Relaxed surfaces of Si19Hf18 (P-4m2)

Miller indices refer to the conventional cell with roughly a = 3.7 Å, c = 44.9 Å. A slab's termination, or an adsorbate's site, needn't be the most stable one. Unless it was free, the lattice is the bulk crystal's, which may come from another functional.

A (113) slab (72 Hf and 76 Si atoms), relaxed in LDA with the first 60 atoms held:
148
Lattice="5.1784 0 0 2.5892 45.7748 0 0 0 26.3946" pbc="T T F"
Si 5.178 5.857 11.136
Hf 1.295 13.457 11.131
Hf 2.589 6.485 11.244
Si 3.884 14.089 11.24
Si 3.884 30.368 11.415
Hf 2.589 37.971 11.411
Hf 6.473 31 11.524
Si 5.178 38.6 11.519
Si 3.884 0.827 11.583
Hf 5.178 8.467 11.585
Hf 1.295 1.527 11.704
Si 2.589 9.101 11.694
Si 5.178 25.377 11.87
Hf 3.884 32.981 11.865
Hf 3.884 3.471 12.039
Hf 2.589 26.01 11.979
Si 6.473 33.614 11.974
Si 1.295 4.117 12.15
Si 1.295 20.383 12.323
Hf 5.178 27.992 12.32
Hf 3.884 21.017 12.433
Si 2.589 28.626 12.429
Si 2.589 44.896 12.603
Si 5.178 15.391 12.778
Hf 6.473 23 12.774
Hf 2.589 16.025 12.887
Si 3.884 23.634 12.883
Si 3.884 39.9 13.057
Si 3.884 10.403 13.232
Hf 5.178 18.007 13.228
Hf 6.473 40.546 13.168
Hf 1.295 11.037 13.341
Si 2.589 18.641 13.337
Si 5.178 34.917 13.512
Hf 3.884 42.49 13.503
Hf 2.589 35.55 13.621
Si 6.473 43.191 13.623
Si 2.589 5.417 13.687
Hf 3.884 13.018 13.682
Hf 5.178 6.046 13.796
Si 1.295 13.65 13.791
Si 6.473 29.928 13.967
Hf 5.178 37.532 13.963
Si 1.295 0.387 14.135
Hf 2.589 8.028 14.137
Hf 3.884 30.56 14.076
Si 2.589 38.161 14.071
Si 5.178 8.661 14.246
Hf 3.884 1.088 14.256
Si 2.589 24.937 14.421
Hf 6.473 32.541 14.417
Hf 5.178 25.571 14.53
Si 3.884 33.175 14.526
Hf 1.295 3.031 14.59
Si 3.884 3.677 14.701
Si 3.884 19.944 14.875
Hf 2.589 27.553 14.872
Hf 1.295 20.578 14.984
Si 5.178 28.187 14.981
Si 5.178 44.457 15.155
Si 2.654 45.755 7.605
Si 3.908 40.843 7.842
Hf 6.449 41.445 8.244
Si 5.225 35.862 8.286
Si 6.396 44.071 8.419
Si 2.546 6.311 8.453
Hf 3.8 43.414 8.498
Si 6.52 30.874 8.747
Hf 2.581 36.431 8.662
Si 2.563 39.056 8.702
Hf 5.193 6.932 8.812
Si 1.413 1.403 8.926
Hf 5.155 38.478 8.912
Si 5.115 9.559 9.014
Hf 2.59 8.848 9.142
Hf 3.876 31.449 9.094
Hf 4.013 1.884 9.206
Si 2.633 25.886 9.202
Si 3.875 34.077 9.168
Si 3.938 4.54 9.323
Hf 6.461 33.489 9.368
Hf 1.347 3.979 9.553
Hf 5.166 26.462 9.55
Si 5.162 29.092 9.628
Si 3.821 20.882 9.663
Hf 2.57 28.503 9.821
Hf 1.283 21.465 10.008
Si 5.149 45.371 10.023
Si 2.543 15.844 10.131
Si 6.456 24.101 10.064
Hf 3.86 23.504 10.275
Si 1.31 10.907 10.446
Hf 5.181 16.447 10.46
Si 5.187 19.087 10.521
Si 6.524 40.296 10.537
Hf 3.917 40.992 10.617
Hf 2.598 18.493 10.726
Hf 3.9 11.405 10.821
Si 2.631 35.327 10.986
Hf 6.487 42.91 10.959
Hf 5.2 35.981 11.054
Si 3.901 43.653 11.105
Si 2.601 14.959 15.315
Hf 3.845 22.569 15.344
Si 6.417 23.23 15.408
Hf 5.194 15.592 15.455
Si 1.35 9.92 15.747
Hf 3.944 40.091 15.657
Hf 2.613 17.575 15.796
Hf 3.918 10.59 15.887
Si 5.224 18.237 15.872
Si 6.528 39.492 15.887
Hf 6.554 42.138 15.957
Hf 5.203 35.055 16.12
Hf 1.341 12.565 16.229
Hf 2.539 5.509 16.305
Si 3.949 13.25 16.318
Si 2.609 34.464 16.32
Si 3.932 42.729 16.288
Hf 2.616 37.102 16.395
Si 5.127 4.953 16.497
Hf 6.491 30.056 16.574
Hf 1.228 0.59 16.687
Hf 5.166 7.641 16.653
Si 5.152 37.689 16.73
Si 3.899 29.465 16.771
Hf 3.895 32.096 16.846
Si 6.438 45.651 16.802
Hf 3.826 2.517 16.986
Si 2.578 8.098 17.023
Hf 2.59 25.064 17.033
Si 5.177 24.481 17.242
Si 6.429 32.676 17.193
Hf 5.183 27.106 17.297
Si 1.3 3.143 17.37
Hf 3.88 20.078 17.483
Si 2.539 27.681 17.648
Si 1.299 19.487 17.699
Hf 1.282 22.12 17.729
Hf 2.607 15.091 17.928
Si 5.197 14.5 18.123
Si 3.818 22.691 18.105
Hf 5.196 17.131 18.198
Hf 1.315 10.196 18.307
Si 3.963 9.481 18.438
Hf 3.926 12.11 18.631
Si 2.662 17.701 18.563
Si 1.397 12.736 19.005

A (001) slab (18 Hf and 19 Si atoms), relaxed in LDA with the first 29 atoms held:
37
Lattice="3.6617 0 0 0 3.6617 0 0 0 58.6032" pbc="T T F"
Si 1.831 0 12.346
Si 1.831 1.831 13.889
Hf 0 0 14.527
Hf 1.831 1.831 16.538
Si 0 0 17.18
Si 0 1.831 18.725
Hf 1.831 0 19.368
Hf 0 1.831 21.378
Si 1.831 0 22.019
Si 1.831 1.831 23.564
Hf 0 0 24.207
Hf 1.831 1.831 26.218
Si 0 0 26.861
Si 0 1.831 28.406
Hf 1.831 0 29.05
Hf 0 1.831 31.061
Si 1.831 0 31.705
Si 0 0 33.25
Hf 1.831 1.831 33.893
Hf 0 0 35.904
Si 1.831 1.831 36.547
Si 0 1.831 38.092
Hf 1.831 0 38.733
Hf 0 1.831 40.743
Si 1.831 0 41.386
Si 0 0 42.931
Hf 1.831 1.831 43.573
Hf 0 0 45.584
Si 1.831 1.831 46.222
Si 0 0 7.495
Si 0 1.831 9
Hf 1.831 0 9.685
Hf 0 1.831 11.706
Si 0 1.831 47.801
Hf 1.831 0 48.392
Hf 0 1.831 50.47
Si 1.831 0 51.061

A (111) slab (72 Hf and 76 Si atoms), relaxed in LDA:
148
Lattice="5.1784 0 0 2.5892 45.1852 0 0 0 25.167" pbc="T T F"
Si 1.316 1.499 7.484
Si 5.261 25.71 7.496
Si 3.859 4.755 7.646
Si 2.669 28.99 7.676
Hf 3.917 2.139 7.818
Hf 2.61 26.364 7.803
Hf 1.345 4.073 7.876
Hf 5.196 28.306 7.903
Si 1.224 11.131 7.969
Si 5.251 35.356 8.003
Si 3.81 14.422 8.139
Si 2.658 38.642 8.173
Hf 3.873 11.791 8.269
Hf 2.601 36.014 8.305
Hf 1.282 13.734 8.369
Hf 5.185 37.959 8.403
Si 1.236 20.833 8.478
Si 3.885 24.063 8.554
Si 5.194 45.082 8.689
Hf 3.884 21.444 8.794
Hf 6.469 23.5 8.83
Si 5.209 6.313 8.872
Si 6.474 30.524 8.911
Si 2.601 9.472 9.036
Si 3.879 33.696 9.07
Hf 2.617 6.793 9.199
Hf 3.886 31.017 9.23
Hf 5.19 8.954 9.302
Hf 6.47 33.169 9.335
Si 5.182 15.962 9.373
Si 6.451 40.183 9.4
Si 2.592 19.133 9.509
Si 3.766 43.348 9.603
Hf 2.592 16.453 9.693
Hf 3.865 40.693 9.739
Hf 5.184 18.62 9.795
Hf 6.353 42.781 9.916
Hf 1.264 2.024 10.19
Si 2.633 25.518 10.248
Hf 5.2 26.196 10.24
Si 3.815 1.257 10.262
Hf 3.857 3.981 10.326
Hf 2.62 28.2 10.347
Si 1.253 4.663 10.394
Si 5.23 28.869 10.422
Si 3.836 10.955 10.714
Hf 1.268 11.628 10.708
Si 2.638 35.173 10.747
Hf 5.204 35.849 10.742
Hf 3.857 13.635 10.809
Hf 2.619 37.849 10.844
Si 1.246 14.304 10.887
Si 5.23 38.524 10.925
Si 3.833 20.612 11.226
Hf 1.263 21.271 11.203
Si 2.69 44.831 11.184
Hf 3.888 23.287 11.326
Si 6.467 23.926 11.414
Si 2.585 6.103 11.726
Hf 5.172 6.736 11.692
Hf 6.481 30.953 11.73
Hf 2.586 8.741 11.8
Si 3.885 30.311 11.752
Hf 3.889 32.957 11.829
Si 5.181 9.374 11.884
Si 6.472 33.592 11.919
Si 2.591 15.75 12.214
Hf 5.174 16.39 12.194
Si 3.872 39.962 12.246
Hf 6.469 40.649 12.245
Hf 2.579 18.4 12.291
Hf 3.877 42.586 12.305
Si 5.175 19.025 12.389
Si 6.471 43.367 12.472
Si 1.292 1.076 12.695
Si 5.175 25.418 12.778
Hf 3.877 1.857 12.862
Hf 1.291 3.794 12.922
Si 3.872 4.481 12.921
Hf 2.579 26.044 12.876
Hf 5.174 28.053 12.973
Si 2.591 28.693 12.953
Si 1.294 10.851 13.248
Hf 3.889 11.487 13.338
Si 5.181 35.069 13.283
Hf 1.302 13.491 13.437
Si 3.885 14.132 13.415
Hf 2.586 35.702 13.367
Si 2.585 38.34 13.441
Hf 5.172 37.708 13.475
Si 1.289 20.517 13.753
Hf 3.888 21.156 13.841
Si 3.833 23.831 13.941
Hf 6.442 23.172 13.964
Si 5.28 44.797 13.983
Si 5.23 5.919 14.242
Hf 2.619 6.594 14.323
Si 6.424 30.139 14.28
Hf 5.204 8.595 14.425
Si 2.638 9.271 14.42
Hf 3.857 30.808 14.358
Hf 6.446 32.815 14.459
Si 3.836 33.489 14.453
Si 5.23 15.574 14.745
Hf 2.62 16.244 14.82
Si 6.431 39.78 14.773
Hf 3.857 40.463 14.841
Hf 5.2 18.247 14.927
Si 2.633 18.925 14.919
Si 3.815 43.186 14.905
Hf 6.442 42.419 14.977
Hf 1.175 1.663 15.251
Hf 3.865 3.75 15.428
Hf 5.184 25.824 15.372
Hf 2.592 27.991 15.474
Si 3.766 1.095 15.563
Si 2.592 25.311 15.658
Si 1.272 4.26 15.767
Hf 1.292 11.274 15.832
Si 5.182 28.481 15.794
Hf 3.886 13.427 15.937
Hf 5.19 35.49 15.865
Hf 2.617 37.65 15.968
Si 3.879 10.748 16.097
Si 2.601 34.971 16.131
Si 1.295 13.919 16.256
Hf 1.29 20.943 16.337
Si 5.209 38.131 16.295
Hf 3.884 23 16.373
Si 2.605 44.546 16.478
Si 3.885 20.38 16.613
Si 6.414 23.61 16.689
Hf 5.185 6.484 16.764
Hf 6.46 30.709 16.798
Hf 2.601 8.43 16.862
Hf 3.873 32.653 16.898
Si 2.658 5.801 16.994
Si 3.81 30.022 17.028
Si 5.251 9.087 17.164
Si 6.403 33.312 17.198
Hf 5.196 16.137 17.264
Hf 6.523 40.37 17.291
Hf 3.917 42.304 17.349
Hf 2.61 18.08 17.364
Si 2.669 15.453 17.491
Si 3.859 39.688 17.521
Si 5.261 18.733 17.671
Si 6.495 42.944 17.683

A (001) slab (36 Hf and 38 Si atoms), relaxed in LDA with the first 60 atoms held:
74
Lattice="3.6617 0 0 0 7.3234 0 0 0 60.1109" pbc="T T F"
Si 0 1.831 12.346
Si 0 5.493 12.346
Si 1.831 1.831 13.889
Si 1.831 5.493 13.889
Hf 0 0 14.527
Hf 0 3.662 14.527
Hf 1.831 1.831 16.538
Hf 1.831 5.493 16.538
Si 0 0 17.18
Si 0 3.662 17.18
Si 1.831 0 18.725
Si 1.831 3.662 18.725
Hf 0 1.831 19.368
Hf 0 5.493 19.368
Hf 1.831 0 21.378
Hf 1.831 3.662 21.378
Si 0 1.831 22.019
Si 0 5.493 22.019
Si 1.831 1.831 23.564
Si 1.831 5.493 23.564
Hf 0 0 24.207
Hf 0 3.662 24.207
Hf 1.831 1.831 26.218
Hf 1.831 5.493 26.218
Si 0 0 26.861
Si 0 3.662 26.861
Si 1.831 0 28.406
Si 1.831 3.662 28.406
Hf 0 1.831 29.05
Hf 0 5.493 29.05
Hf 1.831 0 31.061
Hf 1.831 3.662 31.061
Si 0 1.831 31.705
Si 0 5.493 31.705
Si 0 0 33.25
Si 0 3.662 33.25
Hf 1.831 1.831 33.893
Hf 1.831 5.493 33.893
Hf 0 0 35.904
Hf 0 3.662 35.904
Si 1.831 1.831 36.547
Si 1.831 5.493 36.547
Si 1.831 0 38.092
Si 1.831 3.662 38.092
Hf 0 1.831 38.733
Hf 0 5.493 38.733
Hf 1.831 0 40.743
Hf 1.831 3.662 40.743
Si 0 1.831 41.386
Si 0 5.493 41.386
Si 0 0 42.931
Si 0 3.662 42.931
Hf 1.831 1.831 43.573
Hf 1.831 5.493 43.573
Hf 0 0 45.584
Hf 0 3.662 45.584
Si 1.831 1.831 46.222
Si 1.831 5.493 46.222
Si 1.831 0 47.765
Si 1.831 3.662 47.765
Si 0 0 7.565
Si 1.831 0 9.011
Si 1.831 3.662 9.038
Hf 0 1.881 9.673
Hf 0 5.442 9.673
Hf 1.831 0 11.703
Hf 1.831 3.662 11.736
Hf 0 1.817 48.398
Hf 0 5.507 48.398
Hf 1.831 0 50.415
Hf 1.831 3.662 50.434
Si 0 1.808 51.106
Si 0 5.516 51.106
Si 0 3.662 52.56

A (113) slab (72 Hf and 76 Si atoms), relaxed in LDA with the first 63 atoms held:
148
Lattice="5.1784 0 0 2.5892 45.7748 0 0 0 26.8493" pbc="T T F"
Hf 2.589 6.485 11.244
Si 3.884 14.089 11.24
Si 3.884 30.368 11.415
Hf 2.589 37.971 11.411
Hf 6.473 31 11.524
Si 5.178 38.6 11.519
Si 3.884 0.827 11.583
Hf 5.178 8.467 11.585
Hf 1.295 1.527 11.704
Si 2.589 9.101 11.694
Si 5.178 25.377 11.87
Hf 3.884 32.981 11.865
Hf 3.884 3.471 12.039
Hf 2.589 26.01 11.979
Si 6.473 33.614 11.974
Si 1.295 4.117 12.15
Si 1.295 20.383 12.323
Hf 5.178 27.992 12.32
Hf 3.884 21.017 12.433
Si 2.589 28.626 12.429
Si 2.589 44.896 12.603
Si 5.178 15.391 12.778
Hf 6.473 23 12.774
Hf 2.589 16.025 12.887
Si 3.884 23.634 12.883
Si 3.884 39.9 13.057
Si 3.884 10.403 13.232
Hf 5.178 18.007 13.228
Hf 6.473 40.546 13.168
Hf 1.295 11.037 13.341
Si 2.589 18.641 13.337
Si 5.178 34.917 13.512
Hf 3.884 42.49 13.503
Hf 2.589 35.55 13.621
Si 6.473 43.191 13.623
Si 2.589 5.417 13.687
Hf 3.884 13.018 13.682
Hf 5.178 6.046 13.796
Si 1.295 13.65 13.791
Si 6.473 29.928 13.967
Hf 5.178 37.532 13.963
Si 1.295 0.387 14.135
Hf 2.589 8.028 14.137
Hf 3.884 30.56 14.076
Si 2.589 38.161 14.071
Si 5.178 8.661 14.246
Hf 3.884 1.088 14.256
Si 2.589 24.937 14.421
Hf 6.473 32.541 14.417
Hf 5.178 25.571 14.53
Si 3.884 33.175 14.526
Hf 1.295 3.031 14.59
Si 3.884 3.677 14.701
Si 3.884 19.944 14.875
Hf 2.589 27.553 14.872
Hf 1.295 20.578 14.984
Si 5.178 28.187 14.981
Si 5.178 44.457 15.155
Si 2.589 14.952 15.329
Hf 3.884 22.561 15.326
Hf 5.178 15.586 15.438
Si 6.473 23.195 15.435
Si 6.473 39.461 15.608
Si 7.759 45.764 7.552
Si 3.893 40.859 7.835
Hf 6.435 41.446 8.238
Si 5.225 35.862 8.284
Si 6.37 44.068 8.412
Hf 3.773 43.438 8.492
Si 6.52 30.875 8.746
Hf 2.58 36.432 8.66
Si 2.559 39.058 8.696
Si 1.386 1.314 8.909
Hf 5.15 38.478 8.91
Hf 3.876 31.449 9.094
Hf 3.982 1.878 9.2
Si 2.634 25.886 9.202
Si 3.875 34.078 9.17
Hf 6.46 33.489 9.366
Si 3.855 4.533 9.457
Hf 1.317 3.843 9.613
Hf 5.166 26.461 9.551
Si 5.162 29.092 9.627
Si 3.822 20.882 9.663
Hf 2.57 28.504 9.821
Hf 1.283 21.465 10.007
Si 2.543 15.85 10.133
Si 6.457 24.1 10.064
Si 5.165 45.331 10.071
Hf 3.862 23.504 10.275
Hf 5.179 16.447 10.461
Si 5.188 19.087 10.521
Si 6.517 40.294 10.53
Si 1.246 10.855 10.58
Hf 3.909 40.984 10.61
Hf 2.6 18.496 10.726
Si 5.188 5.927 10.872
Hf 3.881 11.46 10.914
Si 2.63 35.326 10.984
Hf 6.469 42.909 10.957
Hf 5.199 35.981 11.052
Si 3.878 43.628 11.099
Hf 1.303 13.485 11.204
Hf 3.91 40.104 15.637
Si 1.307 9.968 15.771
Hf 2.609 17.574 15.794
Hf 3.9 10.598 15.913
Si 5.22 18.232 15.87
Hf 6.542 42.11 15.943
Hf 5.194 35.065 16.119
Si 5.231 4.931 16.204
Hf 2.621 5.599 16.341
Hf 1.328 12.585 16.255
Si 3.938 13.249 16.326
Si 2.603 34.472 16.322
Si 3.926 42.723 16.288
Hf 2.594 37.114 16.394
Hf 6.493 30.056 16.575
Hf 1.223 0.57 16.685
Hf 5.223 7.573 16.682
Si 5.137 37.714 16.716
Si 2.653 8.256 16.772
Si 3.902 29.465 16.773
Hf 3.892 32.1 16.846
Si 6.43 45.693 16.793
Hf 2.608 25.061 17.034
Hf 3.851 2.604 17.078
Si 5.195 24.474 17.234
Si 6.427 32.679 17.192
Hf 5.19 27.102 17.296
Si 1.265 3.083 17.49
Hf 3.882 20.072 17.483
Si 2.546 27.679 17.648
Si 1.3 19.481 17.698
Hf 1.294 22.11 17.751
Hf 2.598 15.081 17.939
Si 5.192 14.495 18.139
Si 3.832 22.688 18.098
Hf 5.189 17.127 18.194
Hf 1.312 10.095 18.387
Si 3.901 9.5 18.579
Hf 3.908 12.134 18.648
Si 2.657 17.695 18.562
Hf 5.2 5.188 18.764
Si 2.666 4.476 18.884
Si 1.373 12.707 19.019
Hf 2.628 7.107 19.08
Si 5.279 7.728 19.459

A (112) slab (72 Hf and 76 Si atoms), relaxed in LDA with the first 59 atoms held:
148
Lattice="5.1784 0 0 0 45.4072 0 0 0 25.2946" pbc="T T F"
Hf 2.589 8.388 10.739
Hf 1.295 42.465 10.741
Si 0 9.027 10.812
Si 3.884 20.327 10.806
Si 3.884 43.171 10.822
Hf 1.295 20.966 10.879
Hf 3.884 22.965 11.109
Si 1.295 0.76 11.166
Hf 3.884 1.466 11.247
Si 1.295 23.604 11.182
Si 2.589 34.904 11.176
Hf 0 35.543 11.25
Hf 1.295 3.425 11.472
Si 3.884 4.076 11.547
Si 2.589 15.368 11.54
Hf 2.589 37.541 11.479
Hf 0 16.007 11.613
Si 0 38.174 11.552
Hf 2.589 18.005 11.843
Si 0 18.644 11.916
Si 3.884 29.949 11.911
Hf 1.295 30.586 11.984
Hf 3.884 32.583 12.213
Si 1.295 10.413 12.274
Hf 3.884 11.052 12.348
Si 1.295 33.222 12.286
Si 2.589 44.521 12.28
Hf 1.295 13.049 12.577
Si 3.884 13.686 12.65
Si 0 24.991 12.645
Hf 2.589 25.63 12.718
Hf 0 27.628 12.947
Si 0 5.461 13.009
Si 2.589 28.267 13.021
Si 3.884 39.559 13.014
Hf 2.589 6.095 13.082
Hf 1.295 40.21 13.089
Hf 0 8.093 13.311
Hf 3.884 42.17 13.313
Si 2.589 8.731 13.384
Si 1.295 20.031 13.378
Si 1.295 42.876 13.395
Hf 3.884 20.671 13.452
Si 3.884 0.464 13.738
Hf 1.295 22.669 13.681
Si 0 34.609 13.749
Hf 1.295 1.171 13.819
Si 3.884 23.309 13.755
Hf 2.589 35.247 13.822
Hf 3.884 3.13 14.044
Si 1.295 3.781 14.119
Si 0 15.073 14.112
Hf 0 37.245 14.051
Si 2.589 37.879 14.124
Hf 2.589 15.712 14.186
Hf 0 17.71 14.415
Si 2.589 18.349 14.488
Si 1.295 29.654 14.483
Hf 3.884 30.291 14.556
Si 0.091 25.619 7.386
Si 5.12 6.041 7.747
Hf 2.62 26.259 7.723
Si 2.67 28.894 7.769
Si 3.909 40.233 7.752
Hf 0.02 28.193 7.943
Hf 2.588 6.688 8.074
Si 2.534 9.329 8.118
Si 1.247 20.681 8.118
Hf 1.255 40.876 8.114
Si 1.265 43.514 8.112
Hf 0.003 8.624 8.284
Hf 3.822 42.81 8.284
Hf 3.89 21.278 8.435
Si 3.893 23.908 8.353
Si 3.917 1.103 8.453
Si 0.027 35.262 8.485
Hf 1.298 23.325 8.588
Si 1.335 4.318 8.704
Si 2.551 38.494 8.722
Hf 1.364 1.685 8.778
Hf 2.562 35.862 8.806
Si 5.147 15.712 8.852
Hf 3.928 3.741 8.96
Hf 5.143 37.913 8.952
Si 2.61 18.947 9.081
Si 1.291 30.349 9.112
Hf 2.613 16.313 9.17
Hf 0.023 18.367 9.314
Hf 3.879 30.827 9.449
Si 3.91 10.786 9.472
Si 3.854 33.515 9.455
Si 5.157 44.845 9.603
Hf 1.261 32.973 9.681
Hf 1.322 11.273 9.802
Si 1.325 13.964 9.817
Hf 3.918 13.422 10.046
Si 2.64 25.258 10.099
Hf 0.03 25.94 10.153
Hf 2.623 27.932 10.381
Si 2.551 5.717 10.458
Hf 5.162 6.38 10.508
Si 0.056 28.605 10.484
Si 1.332 39.829 10.471
Hf 3.907 40.511 10.519
Si 3.938 10.075 14.812
Hf 1.268 32.293 14.793
Si 3.837 32.961 14.833
Hf 1.327 10.749 14.913
Si 5.139 44.192 14.893
Hf 3.922 12.741 15.146
Si 1.352 13.423 15.193
Hf 0.029 25.251 15.254
Si 2.613 24.713 15.484
Hf 2.616 27.399 15.487
Hf 5.129 5.711 15.611
Hf 3.937 39.823 15.601
Si 2.54 5.181 15.844
Hf 2.573 7.859 15.846
Si 0.025 27.883 15.817
Hf 1.422 41.935 15.825
Si 1.345 39.279 15.873
Hf 1.278 20.309 15.976
Hf 3.889 22.359 16.122
Si 4.002 42.435 16.076
Si 5.164 8.334 16.186
Si 3.875 19.724 16.222
Hf 3.786 0.829 16.32
Hf 0.009 34.892 16.345
Si 1.2 0.181 16.436
Si 1.247 22.963 16.437
Hf 1.242 2.812 16.473
Hf 2.615 36.941 16.502
Si 2.597 34.314 16.568
Hf 0.006 15.351 16.706
Si 3.879 3.441 16.815
Si 5.152 37.533 16.818
Si 2.596 14.772 16.925
Hf 2.591 17.399 16.865
Hf 1.295 30.034 17.014
Si 0.057 17.994 17.179
Si 3.826 29.328 17.171
Hf 3.869 31.967 17.214
Si 2.644 43.934 17.298
Hf 3.899 10.493 17.353
Si 1.368 9.786 17.526
Hf 1.325 12.421 17.57
Si 1.22 32.608 17.56
Si 3.975 13.065 17.912

A (112) slab (72 Hf and 76 Si atoms), relaxed in LDA with the first 65 atoms held:
148
Lattice="5.1784 0 0 0 45.4072 0 0 0 27.4972" pbc="T T F"
Si 3.884 1.055 11.53
Si 3.884 23.899 11.547
Si 0 35.199 11.541
Hf 1.295 1.761 11.611
Hf 2.589 35.838 11.614
Hf 3.884 3.72 11.836
Hf 0 37.836 11.843
Si 1.295 4.372 11.911
Si 0 15.664 11.904
Si 2.589 38.47 11.916
Hf 2.589 16.303 11.978
Hf 0 18.3 12.207
Si 2.589 18.939 12.28
Si 1.295 30.244 12.275
Hf 3.884 30.882 12.348
Si 3.884 10.709 12.639
Hf 1.295 32.879 12.577
Si 0 44.817 12.645
Hf 1.295 11.347 12.712
Si 3.884 33.517 12.651
Hf 3.884 13.344 12.941
Si 1.295 13.982 13.014
Si 2.589 25.287 13.009
Hf 0 25.926 13.082
Hf 2.589 27.923 13.312
Si 2.589 5.756 13.373
Hf 0 6.39 13.446
Si 0 28.562 13.385
Si 1.295 39.854 13.378
Hf 3.884 40.506 13.453
Hf 2.589 8.388 13.675
Si 0 9.027 13.749
Si 3.884 20.327 13.743
Hf 1.295 42.465 13.678
Hf 1.295 20.966 13.816
Si 3.884 43.171 13.759
Hf 3.884 22.965 14.045
Si 1.295 0.76 14.103
Si 1.295 23.604 14.119
Si 2.589 34.904 14.113
Hf 3.884 1.466 14.184
Hf 0 35.543 14.186
Hf 1.295 3.425 14.409
Hf 2.589 37.541 14.416
Si 3.884 4.076 14.483
Si 2.589 15.368 14.477
Hf 0 16.007 14.55
Si 0 38.174 14.488
Hf 2.589 18.005 14.779
Si 3.884 29.949 14.847
Si 0 18.644 14.853
Hf 1.295 30.586 14.92
Hf 3.884 32.583 15.15
Si 1.295 10.413 15.211
Si 1.295 33.222 15.223
Si 2.589 44.521 15.217
Hf 3.884 11.052 15.284
Hf 1.295 13.049 15.513
Si 3.884 13.686 15.587
Si 0 24.991 15.581
Hf 2.589 25.63 15.655
Si 0 5.461 15.946
Hf 0 27.628 15.884
Si 2.589 28.267 15.957
Si 3.884 39.559 15.95
Si 2.51 6.445 8.087
Si 1.346 40.334 8.109
Si 3.815 43.414 8.145
Hf 5.156 7.066 8.45
Hf 3.895 40.914 8.404
Si 5.084 9.69 8.491
Si 1.343 1.748 8.656
Hf 2.555 8.996 8.667
Hf 1.239 42.941 8.669
Si 2.639 35.499 8.844
Si 3.882 4.751 9.098
Hf 5.174 36.078 9.148
Si 0.011 38.672 9.138
Si 5.154 45.199 9.06
Hf 3.926 2.1 9.206
Hf 1.289 4.214 9.315
Hf 2.596 38.129 9.345
Si 2.599 45.157 9.515
Si 3.93 30.572 9.584
Si 1.283 11.115 9.843
Si 1.286 33.79 9.845
Hf 1.286 31.167 9.894
Hf 3.871 33.219 10.062
Hf 3.87 11.624 10.195
Si 3.83 14.319 10.346
Si 0.043 25.588 10.346
Hf 1.289 13.654 10.489
Hf 2.586 26.204 10.631
Si 2.576 28.841 10.562
Si 5.11 6.054 10.84
Hf 5.164 28.263 10.794
Si 3.937 40.107 10.839
Hf 2.543 6.722 10.883
Hf 1.33 40.783 10.881
Hf 3.911 42.768 11.041
Hf 5.14 8.713 11.105
Si 1.229 20.632 11.069
Si 2.528 9.376 11.21
Si 1.375 43.511 11.222
Hf 3.869 21.255 11.371
Hf 1.277 23.287 11.547
Hf 1.32 40.197 15.947
Hf 2.57 6.024 15.963
Hf 3.966 42.223 16.129
Hf 5.155 8.16 16.209
Si 1.299 20.043 16.303
Hf 3.892 20.675 16.409
Si 1.345 42.846 16.45
Hf 1.243 1.138 16.634
Si 2.569 8.64 16.567
Hf 1.259 22.686 16.64
Si 3.83 23.349 16.67
Hf 2.604 35.199 16.706
Si 3.858 0.433 16.798
Hf 3.847 3.082 16.83
Si 0.013 34.618 16.943
Hf 0.004 37.259 16.867
Si 0.062 15.038 17.017
Hf 2.631 15.717 17.121
Si 1.315 3.741 17.158
Si 2.547 37.875 17.154
Hf 0.032 17.708 17.347
Si 2.642 18.393 17.403
Hf 3.9 30.227 17.444
Hf 1.301 32.283 17.601
Hf 1.289 10.775 17.74
Si 1.308 29.65 17.671
Si 3.934 10.116 17.902
Si 3.835 32.878 17.913
Hf 3.895 12.805 18.042
Hf 0.004 25.273 18.18
Hf 2.593 27.326 18.333
Si 1.306 13.323 18.389
Si 2.59 24.703 18.425
Si 5.127 27.92 18.649
Hf 1.298 20.325 18.906
Hf 3.877 22.377 19.048
Si 3.892 19.747 19.15
Si 1.231 22.965 19.39
Hf 0.039 15.464 19.558
Si 2.688 14.764 19.736
Hf 2.624 17.394 19.78
Si 0.095 18.034 20.113

A (001) slab (36 Hf and 38 Si atoms), relaxed in LDA:
74
Lattice="5.1784 0 0 0 5.1784 0 0 0 60.1109" pbc="T T F"
Si 0 0 7.561
Si 1.294 1.294 9.006
Si 3.884 3.884 9.006
Hf 3.876 1.303 9.643
Hf 1.303 3.876 9.643
Hf 1.294 1.294 11.706
Hf 3.884 3.884 11.706
Si 3.888 1.291 12.303
Si 1.291 3.888 12.303
Si 2.589 0 13.881
Si 0 2.589 13.881
Hf 0 0 14.53
Hf 2.589 2.589 14.508
Hf 2.589 0 16.537
Hf 0 2.589 16.537
Si 0 0 17.179
Si 2.589 2.589 17.17
Si 1.296 1.296 18.72
Si 3.882 3.882 18.72
Hf 3.885 1.294 19.366
Hf 1.294 3.885 19.366
Hf 1.294 1.294 21.377
Hf 3.884 3.884 21.377
Si 3.884 1.295 22.018
Si 1.295 3.884 22.018
Si 2.589 0 23.561
Si 0 2.589 23.561
Hf 0 0 24.207
Hf 2.589 2.589 24.206
Hf 2.589 0 26.217
Hf 0 2.589 26.217
Si 0 0 26.861
Si 2.589 2.589 26.861
Si 1.295 1.295 28.405
Si 3.884 3.884 28.405
Hf 3.884 1.295 29.049
Hf 1.295 3.884 29.049
Hf 1.295 1.295 31.061
Hf 3.884 3.884 31.061
Si 3.884 1.294 31.706
Si 1.294 3.884 31.706
Si 0 0 33.25
Si 2.589 2.589 33.25
Hf 2.589 0 33.894
Hf 0 2.589 33.894
Hf 0 0 35.905
Hf 2.589 2.589 35.904
Si 2.589 0 36.55
Si 0 2.589 36.55
Si 1.295 1.295 38.093
Si 3.884 3.884 38.093
Hf 3.883 1.295 38.734
Hf 1.295 3.883 38.734
Hf 1.295 1.295 40.745
Hf 3.883 3.883 40.745
Si 3.885 1.293 41.391
Si 1.293 3.885 41.391
Si 0 0 42.941
Si 2.589 2.589 42.932
Hf 2.589 0 43.574
Hf 0 2.589 43.574
Hf 0 0 45.603
Hf 2.589 2.589 45.581
Si 2.589 0 46.23
Si 0 2.589 46.23
Si 1.299 1.299 47.808
Si 3.88 3.88 47.808
Hf 3.883 1.295 48.405
Hf 1.295 3.883 48.405
Hf 1.286 1.286 50.468
Hf 3.892 3.892 50.468
Si 3.883 1.295 51.105
Si 1.295 3.883 51.105
Si 2.589 2.589 52.55
